Relaxed structures: F-43m AlP(110) on P63mc AlN(11-20)

4 cells of AlP(110) on 3 of AlN(11-20), with [001] along [1-100]; the film is strained by −1.7% and −3.5% in the plane and +1.5% along its normal. The learned potential PET-MAD placed the film on the substrate, for up to three pairs of terminations. DFT then relaxed up to 6 Å on each side of the interface, with the rest of the substrate held and the rest of the film rigid, and the same atoms of each slab alone.

The interface (112 Al, 72 N and 40 P atoms), relaxed in r2SCAN+rVV10:
224
Lattice="0 5.3721 0 -14.9154 0 0 0 0 50.4" pbc="T T F"
N -11.808 0.896 6.897
N -6.837 0.896 6.897
N -1.865 0.896 6.897
N -14.293 4.478 6.898
N -9.321 4.478 6.898
N -4.349 4.478 6.898
Al -10.046 0.734 7.068
Al -5.074 0.734 7.068
Al -0.102 0.734 7.068
Al -12.53 4.64 7.065
Al -7.559 4.64 7.065
Al -2.587 4.64 7.065
N -14.324 1.79 8.417
Al -12.428 1.804 8.38
N -9.353 1.79 8.417
Al -7.456 1.804 8.38
N -4.381 1.79 8.417
Al -2.484 1.804 8.38
N -11.838 3.582 8.415
Al -9.943 3.568 8.379
N -6.867 3.582 8.415
Al -4.971 3.568 8.379
N -1.895 3.582 8.415
Al 0.001 3.568 8.379
N -11.853 0.905 9.973
Al -9.953 0.891 9.992
N -6.881 0.905 9.973
Al -4.981 0.891 9.992
N -1.909 0.905 9.973
Al -0.009 0.891 9.992
N -14.338 4.468 9.972
Al -12.438 4.482 9.991
N -9.366 4.468 9.972
Al -7.466 4.482 9.991
N -4.395 4.468 9.972
Al -2.494 4.482 9.991
N -14.333 1.79 11.525
Al -12.438 1.794 11.527
N -9.361 1.79 11.525
Al -7.466 1.794 11.527
N -4.39 1.79 11.525
Al -2.494 1.794 11.527
N -11.848 3.582 11.524
Al -9.952 3.579 11.527
N -6.876 3.582 11.524
Al -4.98 3.579 11.527
N -1.904 3.582 11.524
Al -0.009 3.579 11.527
N -11.849 0.895 13.074
Al -9.952 0.895 13.074
N -6.878 0.895 13.074
Al -4.98 0.895 13.074
N -1.906 0.895 13.074
Al -0.008 0.895 13.074
N -14.335 4.477 13.074
Al -12.438 4.477 13.074
N -9.364 4.477 13.074
Al -7.466 4.477 13.074
N -4.392 4.477 13.074
Al -2.494 4.477 13.074
N -14.335 1.791 14.624
Al -12.438 1.791 14.624
N -9.364 1.791 14.624
Al -7.466 1.791 14.624
N -4.392 1.791 14.624
Al -2.494 1.791 14.624
N -11.849 3.581 14.624
Al -9.952 3.581 14.624
N -6.878 3.581 14.624
Al -4.98 3.581 14.624
N -1.906 3.581 14.624
Al -0.008 3.581 14.624
N -11.849 0.895 16.175
Al -9.952 0.895 16.175
N -6.878 0.895 16.175
Al -4.98 0.895 16.175
N -1.906 0.895 16.175
Al -0.008 0.895 16.175
N -14.335 4.477 16.175
Al -12.438 4.477 16.175
N -9.364 4.477 16.175
Al -7.466 4.477 16.175
N -4.392 4.477 16.175
Al -2.494 4.477 16.175
N -14.335 1.791 17.726
Al -12.438 1.791 17.726
N -9.364 1.791 17.726
Al -7.466 1.791 17.726
N -4.392 1.791 17.726
Al -2.494 1.791 17.726
N -11.849 3.581 17.726
Al -9.952 3.581 17.726
N -6.878 3.581 17.726
Al -4.98 3.581 17.726
N -1.906 3.581 17.726
Al -0.008 3.581 17.726
N -6.885 0.886 19.248
Al -7.473 4.476 19.25
N -11.854 0.883 19.3
Al -9.955 0.888 19.297
Al -4.983 0.908 19.28
N -1.895 0.899 19.267
Al -0.002 0.898 19.294
N -14.333 4.473 19.289
Al -12.442 4.457 19.291
N -9.375 4.467 19.283
N -4.39 4.495 19.272
Al -2.493 4.483 19.277
N -6.883 3.555 20.747
Al -7.468 1.779 20.783
N -4.385 1.831 20.819
Al -2.49 1.798 20.807
N -11.852 3.544 20.847
Al -9.961 3.56 20.832
Al -4.987 3.617 20.828
N -1.91 3.585 20.808
N -14.33 1.793 20.878
Al -12.434 1.752 20.864
N -9.378 1.764 20.885
Al -0.02 3.595 20.854
N -6.838 0.798 22.246
N -1.937 0.846 22.34
Al -7.483 4.416 22.3
Al -0.067 0.912 22.422
Al -4.964 0.957 22.376
Al -12.411 4.398 22.426
Al -2.509 4.432 22.424
N -14.292 4.517 22.398
N -9.377 4.455 22.376
N -4.399 4.551 22.39
N -11.831 0.817 22.473
Al -9.916 0.862 22.49
Al -7.312 1.738 23.715
N -6.949 3.451 23.708
Al -2.588 1.824 23.796
N -1.829 3.43 23.781
Al -12.58 1.723 23.89
N -4.446 2.011 23.923
N -11.736 3.346 23.9
Al -9.782 3.489 23.919
Al -0.072 3.64 23.898
Al -5.19 3.736 23.871
N -9.165 1.737 24.03
N -14.411 1.855 24.023
P -6.382 0.158 25.641
Al -11.962 4.08 25.585
P -2.514 0.276 25.698
Al -4.503 1.443 25.744
Al -0.392 1.382 25.686
Al -8.693 1.282 25.814
P -14.027 4.873 25.787
P -9.866 4.772 25.918
P -11.985 2.448 27.516
Al -2.553 4.187 27.55
P -4.498 2.885 27.588
Al -6.442 4.164 27.578
P -8.17 2.539 27.728
P -0.779 2.623 27.668
Al -13.804 3.885 27.897
Al -10.107 3.76 27.962
Al -4.492 1.448 29.544
Al -11.967 1.343 29.62
Al -0.824 1.342 29.638
P -6.312 5.324 29.631
P -2.667 5.338 29.618
Al -8.171 1.283 29.691
P -10.096 5.337 29.677
P -13.834 5.362 29.685
P -11.955 2.648 31.602
P -8.226 2.648 31.602
P -4.497 2.648 31.602
P -0.768 2.648 31.602
Al -13.819 4.033 31.602
Al -10.09 4.033 31.602
Al -6.362 4.033 31.602
Al -2.633 4.033 31.602
Al -11.955 1.347 33.562
Al -8.226 1.347 33.562
Al -4.497 1.347 33.562
Al -0.768 1.347 33.562
P -13.819 5.335 33.562
P -10.09 5.335 33.562
P -6.362 5.335 33.562
P -2.633 5.335 33.562
P -11.955 2.648 35.522
P -8.226 2.648 35.522
P -4.497 2.648 35.522
P -0.768 2.648 35.522
Al -13.819 4.033 35.522
Al -10.09 4.033 35.522
Al -6.362 4.033 35.522
Al -2.633 4.033 35.522
Al -11.955 1.347 37.483
Al -8.226 1.347 37.483
Al -4.497 1.347 37.483
Al -0.768 1.347 37.483
P -13.819 5.335 37.482
P -10.09 5.335 37.482
P -6.362 5.335 37.482
P -2.633 5.335 37.482
Al -13.819 4.015 39.414
Al -10.09 4.015 39.414
Al -6.361 4.015 39.414
Al -2.632 4.015 39.414
P -11.955 2.622 39.461
P -8.226 2.622 39.461
P -4.497 2.622 39.461
P -0.769 2.622 39.461
P -13.822 5.338 41.366
P -10.093 5.338 41.366
P -6.365 5.338 41.366
P -2.636 5.338 41.366
Al -11.956 1.357 41.488
Al -8.228 1.357 41.488
Al -4.499 1.357 41.488
Al -0.77 1.357 41.488
Al -13.824 3.626 42.919
Al -10.095 3.626 42.919
Al -6.366 3.626 42.919
Al -2.638 3.626 42.919
P -11.96 2.487 43.559
P -8.232 2.487 43.559
P -4.503 2.487 43.559
P -0.774 2.487 43.559

The strained slab of F-43m AlP(110) alone (40 Al and 40 P atoms), relaxed in r2SCAN+rVV10:
80
Lattice="0 5.3721 0 -14.9154 0 0 0 0 32" pbc="T T F"
P -13.848 5.144 6.959
P -10.12 5.144 6.959
P -6.391 5.145 6.959
P -2.661 5.145 6.959
Al -11.984 0.925 7.594
Al -8.256 0.925 7.594
Al -4.526 0.925 7.594
Al -0.797 0.925 7.594
Al -13.848 4.026 9.038
Al -10.119 4.026 9.038
Al -6.39 4.026 9.038
Al -2.661 4.026 9.038
P -11.984 2.63 9.16
P -8.255 2.63 9.16
P -4.526 2.63 9.16
P -0.797 2.63 9.16
Al -11.983 1.309 11.12
Al -8.254 1.31 11.12
Al -4.526 1.309 11.121
Al -0.797 1.309 11.12
P -13.848 5.282 11.071
P -10.119 5.282 11.071
P -6.39 5.282 11.071
P -2.661 5.282 11.071
P -11.983 2.624 13.061
P -8.255 2.624 13.061
P -4.526 2.624 13.061
P -0.797 2.624 13.061
Al -13.848 4.009 13.061
Al -10.119 4.009 13.061
Al -6.39 4.009 13.061
Al -2.661 4.009 13.061
Al -11.983 1.323 15.021
Al -8.255 1.323 15.021
Al -4.526 1.323 15.021
Al -0.797 1.323 15.021
P -13.848 5.311 15.021
P -10.119 5.311 15.021
P -6.39 5.311 15.021
P -2.661 5.311 15.021
P -11.983 2.624 16.981
P -8.255 2.624 16.981
P -4.526 2.624 16.981
P -0.797 2.624 16.981
Al -13.848 4.009 16.982
Al -10.119 4.009 16.982
Al -6.39 4.009 16.982
Al -2.661 4.009 16.982
Al -11.983 1.323 18.942
Al -8.255 1.323 18.942
Al -4.526 1.323 18.942
Al -0.797 1.323 18.942
P -13.848 5.311 18.941
P -10.119 5.311 18.941
P -6.39 5.311 18.941
P -2.661 5.311 18.941
P -11.984 2.598 20.92
P -8.255 2.598 20.92
P -4.526 2.598 20.92
P -0.797 2.598 20.92
Al -13.847 3.991 20.873
Al -10.118 3.991 20.873
Al -6.389 3.991 20.873
Al -2.66 3.991 20.873
P -13.851 5.314 22.825
P -10.122 5.314 22.825
P -6.393 5.314 22.825
P -2.664 5.314 22.825
Al -11.985 1.333 22.947
Al -8.256 1.333 22.947
Al -4.527 1.333 22.947
Al -0.798 1.333 22.947
Al -13.853 3.602 24.378
Al -10.124 3.602 24.378
Al -6.395 3.602 24.378
Al -2.666 3.602 24.378
P -11.989 2.463 25.018
P -8.26 2.463 25.018
P -4.531 2.463 25.018
P -0.802 2.463 25.018
